Relaxed structures from a DFT study of these cases:
- the reaction C4H9S* + H2 → BuSH + H* at a full inhibitor layer of butanethiol (bound by BuSH + OH* → C4H9S* + H2O; 2.7 per nm²) on amorphous TiO2 with 4.1 OH per nm²
- H2 adsorbed on a full inhibitor layer of butanethiol (bound by BuSH + OH* → C4H9S* + H2O; 2.7 per nm²) on amorphous TiO2 with 4.1 OH per nm²

They can include metastable forms and reference structures, such as a clean host or a free molecule. Learned potentials proposed many of the starting structures, and made any amorphous part.

A slab (C16H38O71S4Ti36), relaxed in r2SCAN+rVV10 with the first 47 atoms held:
165
Lattice="13 0 0 -6.5 11.2583 0 0 0 32.5" pbc="T T F"
O 7.145 3.862 6
O -3.152 5.491 6.403
O 4.19 3.112 6.476
O 3.922 0.177 6.751
Ti 8.773 4.061 6.781
O -2.293 8.465 6.923
O 9.6 2.466 7.042
Ti 5.65 3.967 7.07
Ti -2.344 6.75 7.476
Ti 3.905 1.723 7.724
O 5.365 5.664 7.66
Ti -2.189 10.043 7.885
O -0.652 6.258 7.987
Ti 9.406 1.253 8.396
O 8.118 4.448 8.43
O 4.618 8.38 8.356
O 4.009 11.092 8.418
O 5.609 2.754 8.466
O 7.615 0.843 8.588
O 2.293 1.978 8.579
O -0.467 9.516 8.633
O -3.709 9.711 8.83
Ti 5.281 6.845 9.042
O 4.681 0.531 9.054
O -3.212 6.684 9.059
O 7.301 7.459 9.077
O 1.489 4.777 9.332
O 6.505 10.214 9.358
Ti 4.756 9.804 9.48
Ti 6.247 1.338 9.596
Ti 8.244 5.801 9.605
Ti 0.101 5.889 9.558
Ti -5.105 9.102 9.731
O 9.809 2.031 9.945
O 3.756 6.204 9.909
Ti 1.299 1.832 10.098
Ti 0.307 9.35 10.187
O 2.165 9.78 10.227
O -0.526 1.768 10.281
O 6.402 5.481 10.282
O 0.693 7.411 10.531
Ti 2.87 4.807 10.566
O -1.097 5.112 10.661
O 4.293 3.589 10.766
O 5.373 8.192 10.752
O -0.17 11.157 10.923
O 1.778 0.325 10.963
O 6.786 2.574 11.094
Ti 10.99 1.417 11.2
O 8.906 5.047 11.159
O 1.806 3.081 11.342
O -1.36 8.976 11.299
O 4.384 10.72 11.256
Ti 5.798 4.263 11.449
O -4.399 8.741 11.428
Ti -2.445 4.935 11.835
Ti 2.679 10.119 11.936
O 1.947 5.524 12.096
O 8.808 0.702 12.212
O 10.691 3.044 12.16
O 4.648 5.619 12.312
Ti 1.533 7.307 12.289
O 3.135 8.167 12.336
Ti -2.848 8.572 12.312
Ti 5.086 7.536 12.383
O 0.948 9.351 12.445
O -2.411 6.765 12.507
Ti 2.173 0.087 12.727
Ti 7.48 1.833 12.686
Ti -0.733 10.409 12.651
O -2.689 10.578 12.736
O 6.799 6.959 12.993
O 11.907 1.18 13.072
Ti 1.872 3.387 13.218
O 6.227 3.936 13.349
O 6.276 0.736 13.476
O 5.526 9.007 13.458
O 2.218 1.643 13.585
O -5.541 10.348 13.647
O -2.152 4.75 13.774
Ti -1.46 2.966 13.893
O 0.582 6.922 13.898
O 0.264 3.623 13.962
H 0.326 5.992 14.013
O -3.743 8.182 14.046
Ti 7.33 8.327 14.023
Ti 5.506 10.841 13.989
O 8.306 2.69 14.106
Ti 4.705 5.048 14.135
O -1.103 9.217 14.056
O 3.204 4.069 14.249
O 3.622 10.525 14.198
Ti -2.863 6.437 14.395
O 4.255 6.798 14.512
H 7.211 0.348 14.916
Ti 7.419 4.289 15.008
O 8.6 5.616 14.973
Ti -0.306 8.254 15.333
O 10.663 2.456 15.376
O 7.97 0.365 15.533
O -1.569 6.849 15.512
O 5.9 5.105 15.587
O 1.422 8.913 15.553
O 6.762 7.967 15.682
H -4.671 10.626 15.738
Ti 8.959 1.99 15.848
Ti 2.805 10.015 15.768
H 3.946 0.448 15.986
S 12.638 0.31 16.075
H 1.931 1.933 16.11
Ti 5.042 7.389 16.087
H 4.236 2.928 16.39
H 0.207 4.87 16.37
O 4.057 8.842 16.435
O 7.978 3.303 16.508
C -5.143 11.167 16.557
H -3.193 8.598 16.717
C 3.636 0.917 16.928
C 2.134 1.183 16.879
H 1.869 6.745 16.984
H 5.52 1.978 17.147
C 4.447 2.183 17.161
H 0.102 3.433 17.382
C 0.258 4.514 17.403
S -0.933 9.123 17.39
H -5.205 10.494 17.414
H 2.408 4.385 17.513
H 8.314 6.77 17.496
S 9.741 0.432 17.648
H 3.864 0.189 17.711
C -2.669 8.612 17.676
H 1.788 1.603 17.829
H -2.229 6.522 17.841
H 7.318 0.402 17.927
H -0.578 4.965 17.944
C 1.59 4.887 18.039
S 4.617 6.127 17.976
C 1.833 6.391 18.024
H 4.213 2.644 18.123
H -3.117 9.407 18.278
C -2.797 7.276 18.389
C 8.747 6.83 18.5
H 0.985 6.905 18.495
C 8.169 0.385 18.611
H 9.178 4.715 18.668
C 3.106 6.838 18.733
H 3.199 7.923 18.736
H 1.528 9.522 18.873
H 8.164 7.589 19.035
H 1.623 4.528 19.075
H 8.158 1.305 19.201
H 7.566 5.16 19.228
C 8.609 5.483 19.197
H -2.346 7.352 19.385
C 1.608 10.415 19.503
H 3.106 6.492 19.77
H -0.491 10.672 19.867
H 2.536 10.32 20.076
H 8.983 5.53 20.223
C 0.413 10.463 20.448
H 0.061 8.332 20.511
H 7.038 0.037 21.149
C 0.242 9.155 21.207
H 1.137 8.914 21.786
H -0.601 9.2 21.899

A slab (C16H40O71S4Ti36), relaxed in r2SCAN+rVV10 with the first 47 atoms held:
167
Lattice="13 0 0 -6.5 11.2583 0 0 0 32.5" pbc="T T F"
O 7.145 3.862 6
O -3.152 5.491 6.403
O 4.19 3.112 6.476
O 3.922 0.177 6.751
Ti 8.773 4.061 6.781
O -2.293 8.465 6.923
O 9.6 2.466 7.042
Ti 5.65 3.967 7.07
Ti -2.344 6.75 7.476
Ti 3.905 1.723 7.724
O 5.365 5.664 7.66
Ti -2.189 10.043 7.885
O -0.652 6.258 7.987
Ti 9.406 1.253 8.396
O 8.118 4.448 8.43
O 4.618 8.38 8.356
O 4.009 11.092 8.418
O 5.609 2.754 8.466
O 7.615 0.843 8.588
O 2.293 1.978 8.579
O -0.467 9.516 8.633
O -3.709 9.711 8.83
Ti 5.281 6.845 9.042
O 4.681 0.531 9.054
O -3.212 6.684 9.059
O 7.301 7.459 9.077
O 1.489 4.777 9.332
O 6.505 10.214 9.358
Ti 4.756 9.804 9.48
Ti 6.247 1.338 9.596
Ti 8.244 5.801 9.605
Ti 0.101 5.889 9.558
Ti -5.105 9.102 9.731
O 9.809 2.031 9.945
O 3.756 6.204 9.909
Ti 1.299 1.832 10.098
Ti 0.307 9.35 10.187
O 2.165 9.78 10.227
O -0.526 1.768 10.281
O 6.402 5.481 10.282
O 0.693 7.411 10.531
Ti 2.87 4.807 10.566
O -1.097 5.112 10.661
O 4.293 3.589 10.766
O 5.373 8.192 10.752
O -0.17 11.157 10.923
O 1.778 0.325 10.963
O 6.788 2.583 11.091
Ti 10.991 1.413 11.197
O 8.909 5.047 11.159
O 4.385 10.72 11.249
O 1.8 3.09 11.331
O -1.341 8.966 11.339
O -4.426 8.726 11.43
Ti 5.796 4.267 11.451
Ti -2.442 4.929 11.836
Ti 2.684 10.122 11.937
O 1.949 5.519 12.103
O 8.816 0.703 12.209
O 10.693 3.039 12.163
O 4.653 5.626 12.311
Ti 1.543 7.314 12.284
O 3.146 8.169 12.332
Ti -2.872 8.556 12.289
Ti 5.101 7.543 12.39
O 0.959 9.345 12.45
O -2.407 6.76 12.504
Ti 2.196 0.092 12.729
Ti 7.484 1.836 12.676
Ti -0.724 10.397 12.682
O -2.684 10.531 12.758
O 6.816 6.964 12.991
O 11.925 1.176 13.067
Ti 1.882 3.414 13.206
O 6.221 3.95 13.359
O 5.563 9.026 13.446
O 6.267 0.761 13.456
O 2.281 1.667 13.54
O -5.508 10.368 13.67
O -2.128 4.751 13.774
Ti -1.45 2.96 13.887
O 0.584 6.945 13.892
O 0.28 3.607 13.97
H 0.339 6.015 14.024
O -3.71 8.19 14.038
Ti 7.354 8.334 14.017
Ti 5.526 10.851 14.003
O 8.304 2.703 14.096
Ti 4.713 5.063 14.138
O -0.986 9.35 14.202
O 3.64 10.526 14.176
O 3.201 4.103 14.25
Ti -2.841 6.437 14.396
O 4.287 6.832 14.485
H 7.215 0.331 14.898
Ti 7.424 4.299 15.012
O 8.621 5.613 14.977
O 10.664 2.438 15.358
Ti -0.233 8.246 15.385
O 7.984 0.348 15.502
O -1.552 6.872 15.503
H 4.532 2.26 15.613
O 5.912 5.139 15.592
O 1.511 8.858 15.609
O 6.798 7.959 15.672
Ti 8.955 1.983 15.826
Ti 2.85 10.017 15.763
H 2.105 1.714 15.871
H -4.743 10.426 15.862
S 12.659 0.341 16.086
Ti 5.067 7.386 16.072
H -2.545 11.187 16.129
O 4.149 8.884 16.4
O 7.98 3.296 16.5
C 4.634 1.901 16.641
H -0.251 4.083 16.552
C -5.153 11.109 16.606
C 2.238 1.081 16.749
H 5.679 1.629 16.807
H 2.109 4.871 16.838
H 1.018 6.239 16.75
H -3.053 8.645 16.822
C 3.716 0.706 16.866
H 4.397 2.734 17.309
C 1.295 5.373 17.371
C 0.107 4.436 17.52
S -0.764 8.965 17.527
H -5.264 10.558 17.542
S 9.744 0.44 17.638
H 1.926 1.675 17.613
H 8.274 6.954 17.566
H 3.917 0.262 17.845
H -2.294 6.445 17.814
C -2.536 8.572 17.782
H 7.328 0.286 17.909
S 4.446 6.114 17.901
H -0.725 4.931 18.026
H 2.655 7.734 17.989
H 0.376 3.556 18.109
C -2.772 7.216 18.424
H -2.926 9.369 18.421
C 8.17 0.396 18.596
H 8.96 4.75 18.57
C 2.942 6.889 18.615
C 8.739 6.903 18.557
C 1.798 5.889 18.713
H 5.486 9.702 18.727
H 8.092 1.371 19.085
H 1.68 9.568 19.084
H 7.423 5.311 19.224
C 8.49 5.532 19.171
H 0.97 6.39 19.232
H 8.251 7.677 19.161
H 5.885 9.24 19.153
H 2.099 5.042 19.339
H -2.289 7.187 19.407
H 3.212 7.272 19.601
C 1.673 10.526 19.614
H -0.448 10.68 19.896
H 8.903 5.473 20.181
H 2.588 10.564 20.214
C 0.448 10.59 20.519
H 0.225 8.459 20.785
H 6.996 0.237 21.134
C 0.332 9.355 21.401
H 1.221 9.229 22.023
H -0.534 9.414 22.063

A slab (C16H40O71S4Ti36), relaxed in r2SCAN+rVV10 with the first 47 atoms held:
167
Lattice="13 0 0 -6.5 11.2583 0 0 0 32.5" pbc="T T F"
O 7.145 3.862 6
O -3.152 5.491 6.403
O 4.19 3.112 6.476
O 3.922 0.177 6.751
Ti 8.773 4.061 6.781
O -2.293 8.465 6.923
O 9.6 2.466 7.042
Ti 5.65 3.967 7.07
Ti -2.344 6.75 7.476
Ti 3.905 1.723 7.724
O 5.365 5.664 7.66
Ti -2.189 10.043 7.885
O -0.652 6.258 7.987
Ti 9.406 1.253 8.396
O 8.118 4.448 8.43
O 4.618 8.38 8.356
O 4.009 11.092 8.418
O 5.609 2.754 8.466
O 7.615 0.843 8.588
O 2.293 1.978 8.579
O -0.467 9.516 8.633
O -3.709 9.711 8.83
Ti 5.281 6.845 9.042
O 4.681 0.531 9.054
O -3.212 6.684 9.059
O 7.301 7.459 9.077
O 1.489 4.777 9.332
O 6.505 10.214 9.358
Ti 4.756 9.804 9.48
Ti 6.247 1.338 9.596
Ti 8.244 5.801 9.605
Ti 0.101 5.889 9.558
Ti -5.105 9.102 9.731
O 9.809 2.031 9.945
O 3.756 6.204 9.909
Ti 1.299 1.832 10.098
Ti 0.307 9.35 10.187
O 2.165 9.78 10.227
O -0.526 1.768 10.281
O 6.402 5.481 10.282
O 0.693 7.411 10.531
Ti 2.87 4.807 10.566
O -1.097 5.112 10.661
O 4.293 3.589 10.766
O 5.373 8.192 10.752
O -0.17 11.157 10.923
O 1.778 0.325 10.963
O 6.789 2.583 11.09
Ti 10.99 1.413 11.197
O 8.909 5.047 11.159
O 1.8 3.09 11.332
O -1.342 8.967 11.34
O 4.386 10.72 11.251
O -4.427 8.728 11.43
Ti 5.796 4.267 11.451
Ti -2.442 4.928 11.835
Ti 2.684 10.123 11.938
O 1.95 5.52 12.102
O 8.816 0.705 12.206
O 10.693 3.039 12.162
O 4.653 5.626 12.311
Ti 1.545 7.314 12.282
O 3.147 8.168 12.331
Ti -2.873 8.558 12.29
Ti 5.102 7.541 12.39
O -2.407 6.761 12.502
O 0.959 9.344 12.45
Ti 2.193 0.089 12.729
Ti 7.484 1.836 12.675
Ti -0.724 10.397 12.682
O -2.685 10.532 12.758
O 6.817 6.963 12.992
O 11.926 1.177 13.067
Ti 1.881 3.412 13.208
O 6.221 3.949 13.357
O 6.268 0.761 13.456
O 2.277 1.664 13.541
O 5.563 9.022 13.451
O -5.509 10.366 13.674
O -2.126 4.752 13.772
Ti -1.449 2.961 13.887
O 0.585 6.941 13.891
O 0.28 3.607 13.975
H 0.337 6.011 14.018
O -3.711 8.19 14.039
Ti 7.352 8.329 14.025
Ti 5.525 10.849 13.997
O 8.302 2.702 14.099
Ti 4.712 5.061 14.138
O 3.202 4.098 14.249
O -0.987 9.349 14.201
O 3.635 10.523 14.164
Ti -2.841 6.438 14.392
O 4.285 6.832 14.482
H 7.218 0.335 14.895
Ti 7.422 4.299 15.01
O 8.616 5.614 14.96
O 10.664 2.438 15.357
Ti -0.229 8.241 15.377
O 7.984 0.351 15.502
O -1.55 6.87 15.499
H 4.513 2.231 15.628
O 5.909 5.134 15.592
O 1.515 8.859 15.598
O 6.797 7.95 15.681
Ti 8.954 1.988 15.83
Ti 2.851 10.021 15.756
H 2.091 1.674 15.87
H -4.779 10.38 15.894
S 12.641 0.335 16.085
Ti 5.058 7.387 16.071
H -2.572 11.144 16.105
O 4.15 8.891 16.398
O 7.984 3.305 16.503
C 4.624 1.845 16.646
C -5.183 11.082 16.622
H -0.21 3.825 16.653
H 0.937 6.068 16.733
C 2.225 1.043 16.75
H 5.669 1.56 16.79
C 3.699 0.653 16.855
H 2.094 4.759 16.875
H -3.042 8.584 16.878
H 4.403 2.664 17.336
C 1.262 5.248 17.392
H 8.449 6.674 17.498
S -0.741 8.946 17.528
S 9.737 0.443 17.639
H 1.926 1.645 17.614
C 0.119 4.266 17.595
H -5.308 10.55 17.568
H 3.9 0.191 17.826
H -2.107 6.407 17.825
C -2.495 8.505 17.821
H 7.323 0.257 17.908
S 4.39 6.101 17.874
H 2.552 7.673 17.877
H -0.742 4.75 18.061
H 0.426 3.445 18.248
C -2.664 7.121 18.433
C 8.872 6.687 18.509
C 2.866 6.874 18.549
H -2.881 9.279 18.487
C 8.162 0.381 18.596
C 1.752 5.847 18.704
H 8.835 5.653 18.867
H 5.069 9.71 18.95
H 7.932 8.583 19.015
H 8.069 1.356 19.081
H 1.711 9.555 19.088
H 0.912 6.349 19.2
H 2.081 5.043 19.371
H -2.213 7.113 19.432
C 8.009 7.566 19.405
H 5.436 9.279 19.434
H 6.995 7.17 19.479
H 3.127 7.32 19.51
C 1.683 10.514 19.615
H -0.442 10.639 19.89
H 2.593 10.569 20.22
H 8.425 7.628 20.415
C 0.452 10.555 20.516
H 0.253 8.419 20.766
H 6.987 0.198 21.139
C 0.347 9.313 21.389
H 1.235 9.192 22.014
H -0.522 9.356 22.047

A slab (C16H38O71S4Ti36), relaxed in r2SCAN+rVV10 with the first 47 atoms held:
165
Lattice="13 0 0 -6.5 11.2583 0 0 0 32.5" pbc="T T F"
O 7.145 3.862 6
O -3.152 5.491 6.403
O 4.19 3.112 6.476
O 3.922 0.177 6.751
Ti 8.773 4.061 6.781
O -2.293 8.465 6.923
O 9.6 2.466 7.042
Ti 5.65 3.967 7.07
Ti -2.344 6.75 7.476
Ti 3.905 1.723 7.724
O 5.365 5.664 7.66
Ti -2.189 10.043 7.885
O -0.652 6.258 7.987
Ti 9.406 1.253 8.396
O 8.118 4.448 8.43
O 4.618 8.38 8.356
O 4.009 11.092 8.418
O 5.609 2.754 8.466
O 7.615 0.843 8.588
O 2.293 1.978 8.579
O -0.467 9.516 8.633
O -3.709 9.711 8.83
Ti 5.281 6.845 9.042
O 4.681 0.531 9.054
O -3.212 6.684 9.059
O 7.301 7.459 9.077
O 1.489 4.777 9.332
O 6.505 10.214 9.358
Ti 4.756 9.804 9.48
Ti 6.247 1.338 9.596
Ti 8.244 5.801 9.605
Ti 0.101 5.889 9.558
Ti -5.105 9.102 9.731
O 9.809 2.031 9.945
O 3.756 6.204 9.909
Ti 1.299 1.832 10.098
Ti 0.307 9.35 10.187
O 2.165 9.78 10.227
O -0.526 1.768 10.281
O 6.402 5.481 10.282
O 0.693 7.411 10.531
Ti 2.87 4.807 10.566
O -1.097 5.112 10.661
O 4.293 3.589 10.766
O 5.373 8.192 10.752
O -0.17 11.157 10.923
O 1.778 0.325 10.963
O 6.788 2.577 11.091
Ti 10.99 1.416 11.199
O 8.908 5.049 11.16
O 1.806 3.083 11.339
O -1.354 8.974 11.314
O 4.384 10.72 11.255
Ti 5.799 4.263 11.449
O -4.412 8.73 11.429
Ti -2.443 4.933 11.836
Ti 2.68 10.119 11.936
O 1.948 5.524 12.097
O 8.812 0.701 12.212
O 10.691 3.042 12.162
O 4.65 5.622 12.313
Ti 1.535 7.31 12.288
O 3.14 8.167 12.336
Ti -2.859 8.566 12.302
Ti 5.091 7.538 12.384
O 0.952 9.348 12.445
O -2.407 6.765 12.506
Ti 2.18 0.09 12.729
Ti 7.482 1.833 12.683
Ti -0.732 10.404 12.663
O -2.69 10.56 12.741
O 6.805 6.96 12.992
O 11.909 1.178 13.072
Ti 1.877 3.394 13.215
O 6.227 3.939 13.35
O 6.274 0.745 13.47
O 5.538 9.012 13.453
O 2.243 1.65 13.577
O -5.531 10.355 13.652
O -2.14 4.752 13.774
Ti -1.458 2.963 13.893
O 0.586 6.935 13.901
O 0.269 3.613 13.96
H 0.324 6.006 14.014
O -3.73 8.185 14.042
Ti 7.34 8.329 14.017
Ti 5.509 10.842 13.992
O 8.309 2.694 14.102
Ti 4.708 5.055 14.135
O -1.062 9.268 14.109
O 3.629 10.52 14.198
O 3.202 4.084 14.251
Ti -2.852 6.438 14.395
O 4.264 6.806 14.512
H 7.217 0.341 14.908
Ti 7.423 4.292 15.006
O 8.61 5.615 14.972
O 10.664 2.453 15.374
Ti -0.284 8.256 15.359
O 7.978 0.359 15.522
O -1.56 6.856 15.51
O 5.91 5.119 15.584
O 1.447 8.901 15.586
O 6.779 7.97 15.677
Ti 8.958 1.987 15.841
Ti 2.824 10.012 15.777
H -4.699 10.557 15.78
H 3.943 0.261 16.061
S 12.635 0.314 16.079
H 1.98 1.859 16.063
Ti 5.061 7.384 16.088
H 4.303 2.749 16.195
H 0.303 4.818 16.311
O 4.085 8.843 16.436
O 7.976 3.299 16.503
C -5.16 11.134 16.581
H -3.171 8.588 16.746
C 3.645 0.833 16.949
C 2.15 1.137 16.866
C 4.492 2.093 17.048
H 1.904 6.71 16.96
H 5.558 1.854 17.066
H 0.13 3.414 17.358
C 0.299 4.493 17.355
S -0.909 9.088 17.431
H 8.309 6.775 17.516
H -5.246 10.488 17.457
H 2.442 4.357 17.557
S 9.739 0.433 17.651
C -2.649 8.584 17.706
H 3.85 0.184 17.804
H 1.803 1.608 17.791
H -0.555 4.97 17.842
H -2.232 6.486 17.835
H 7.316 0.379 17.916
H 4.268 2.666 17.951
C 1.606 4.871 18.04
S 4.635 6.128 17.982
C 1.852 6.374 18.005
H -3.092 9.373 18.319
C -2.787 7.239 18.4
C 8.753 6.809 18.517
H 0.997 6.896 18.454
C 8.163 0.39 18.606
H 9.153 4.685 18.635
C 3.114 6.834 18.724
H 3.2 7.92 18.718
H 1.546 9.533 18.923
H 1.593 4.533 19.083
H 8.185 7.564 19.073
H 8.136 1.326 19.17
H 7.558 5.144 19.229
C 8.604 5.451 19.189
H -2.326 7.294 19.393
C 1.608 10.444 19.529
H 3.106 6.497 19.764
H -0.497 10.688 19.864
H 2.531 10.376 20.115
H 8.995 5.472 20.21
C 0.402 10.504 20.461
H 0.077 8.372 20.574
H 7.01 0.098 21.14
C 0.235 9.214 21.252
H 1.124 9.001 21.85
H -0.619 9.266 21.929

A slab (C16H38O71S4Ti36), relaxed in r2SCAN+rVV10 with the first 47 atoms held:
165
Lattice="13 0 0 -6.5 11.2583 0 0 0 32.5" pbc="T T F"
O 7.145 3.862 6
O -3.152 5.491 6.403
O 4.19 3.112 6.476
O 3.922 0.177 6.751
Ti 8.773 4.061 6.781
O -2.293 8.465 6.923
O 9.6 2.466 7.042
Ti 5.65 3.967 7.07
Ti -2.344 6.75 7.476
Ti 3.905 1.723 7.724
O 5.365 5.664 7.66
Ti -2.189 10.043 7.885
O -0.652 6.258 7.987
Ti 9.406 1.253 8.396
O 8.118 4.448 8.43
O 4.618 8.38 8.356
O 4.009 11.092 8.418
O 5.609 2.754 8.466
O 7.615 0.843 8.588
O 2.293 1.978 8.579
O -0.467 9.516 8.633
O -3.709 9.711 8.83
Ti 5.281 6.845 9.042
O 4.681 0.531 9.054
O -3.212 6.684 9.059
O 7.301 7.459 9.077
O 1.489 4.777 9.332
O 6.505 10.214 9.358
Ti 4.756 9.804 9.48
Ti 6.247 1.338 9.596
Ti 8.244 5.801 9.605
Ti 0.101 5.889 9.558
Ti -5.105 9.102 9.731
O 9.809 2.031 9.945
O 3.756 6.204 9.909
Ti 1.299 1.832 10.098
Ti 0.307 9.35 10.187
O 2.165 9.78 10.227
O -0.526 1.768 10.281
O 6.402 5.481 10.282
O 0.693 7.411 10.531
Ti 2.87 4.807 10.566
O -1.097 5.112 10.661
O 4.293 3.589 10.766
O 5.373 8.192 10.752
O -0.17 11.157 10.923
O 1.778 0.325 10.963
O 6.788 2.583 11.09
Ti 10.99 1.413 11.197
O 8.909 5.048 11.159
O 4.386 10.72 11.25
O 1.8 3.09 11.332
O -1.341 8.967 11.34
O -4.427 8.727 11.431
Ti 5.796 4.267 11.451
Ti -2.442 4.929 11.835
Ti 2.684 10.122 11.938
O 1.949 5.52 12.102
O 8.816 0.704 12.207
O 10.692 3.039 12.162
O 4.653 5.626 12.312
Ti 1.543 7.313 12.283
O 3.146 8.168 12.332
Ti -2.872 8.556 12.289
Ti 5.101 7.541 12.389
O 0.96 9.345 12.45
O -2.406 6.76 12.504
Ti 2.195 0.09 12.729
Ti 7.485 1.836 12.676
Ti -0.724 10.396 12.683
O -2.684 10.53 12.76
O 6.816 6.962 12.991
O 11.923 1.177 13.064
Ti 1.882 3.412 13.206
O 6.222 3.951 13.359
O 5.563 9.024 13.446
O 6.269 0.761 13.456
O 2.28 1.665 13.542
O -5.509 10.368 13.671
O -2.126 4.752 13.773
Ti -1.45 2.96 13.886
O 0.585 6.946 13.893
O 0.279 3.606 13.969
H 0.338 6.016 14.023
O -3.709 8.189 14.038
Ti 7.354 8.333 14.015
Ti 5.523 10.85 13.997
O 8.304 2.702 14.097
Ti 4.713 5.062 14.138
O 3.202 4.101 14.249
O -0.981 9.352 14.205
O 3.637 10.523 14.171
Ti -2.84 6.437 14.397
O 4.284 6.829 14.489
H 7.218 0.329 14.898
Ti 7.423 4.299 15.012
O 8.622 5.612 14.977
O 10.661 2.441 15.357
Ti -0.23 8.247 15.387
O 7.986 0.347 15.503
O -1.549 6.872 15.502
H 4.506 2.253 15.609
O 5.911 5.137 15.594
O 1.516 8.856 15.615
O 6.8 7.959 15.671
Ti 8.954 1.982 15.828
Ti 2.854 10.017 15.763
H 2.087 1.71 15.875
H -4.767 10.417 15.886
S 12.645 0.356 16.076
Ti 5.069 7.388 16.072
H -2.567 11.18 16.137
O 4.159 8.89 16.4
O 7.977 3.295 16.501
H -0.192 4.011 16.546
C 4.615 1.896 16.638
C -5.179 11.111 16.617
H 1.06 6.193 16.707
C 2.219 1.08 16.756
H 5.661 1.623 16.796
H -3.053 8.639 16.818
C 3.697 0.703 16.871
H 2.145 4.827 16.86
H 4.383 2.73 17.305
C 1.32 5.346 17.36
C 0.127 4.415 17.508
H 8.288 6.926 17.539
S -0.766 8.964 17.529
S 9.747 0.439 17.639
H 1.909 1.678 17.618
H -5.305 10.573 17.559
H -2.285 6.443 17.823
C -2.538 8.569 17.779
H 3.9 0.263 17.852
H 7.328 0.294 17.904
S 4.454 6.137 17.918
H -0.724 4.933 17.956
H 2.644 7.737 17.964
H 0.373 3.567 18.152
C -2.775 7.213 18.424
H -2.931 9.367 18.415
C 8.737 6.893 18.538
C 8.169 0.402 18.593
H 8.972 4.741 18.587
C 2.931 6.903 18.604
C 1.793 5.895 18.7
H 8.093 1.376 19.082
H 8.233 7.672 19.123
H 1.67 9.574 19.081
H 7.42 5.301 19.204
C 8.486 5.529 19.167
H 0.952 6.4 19.192
H 2.089 5.064 19.349
H -2.304 7.192 19.413
H 3.184 7.299 19.589
C 1.665 10.532 19.611
H -0.457 10.693 19.888
H 8.88 5.488 20.186
H 2.578 10.566 20.215
C 0.437 10.598 20.513
H 0.203 8.467 20.774
H 6.988 0.243 21.131
C 0.315 9.361 21.392
H 1.203 9.229 22.014
H -0.551 9.423 22.054
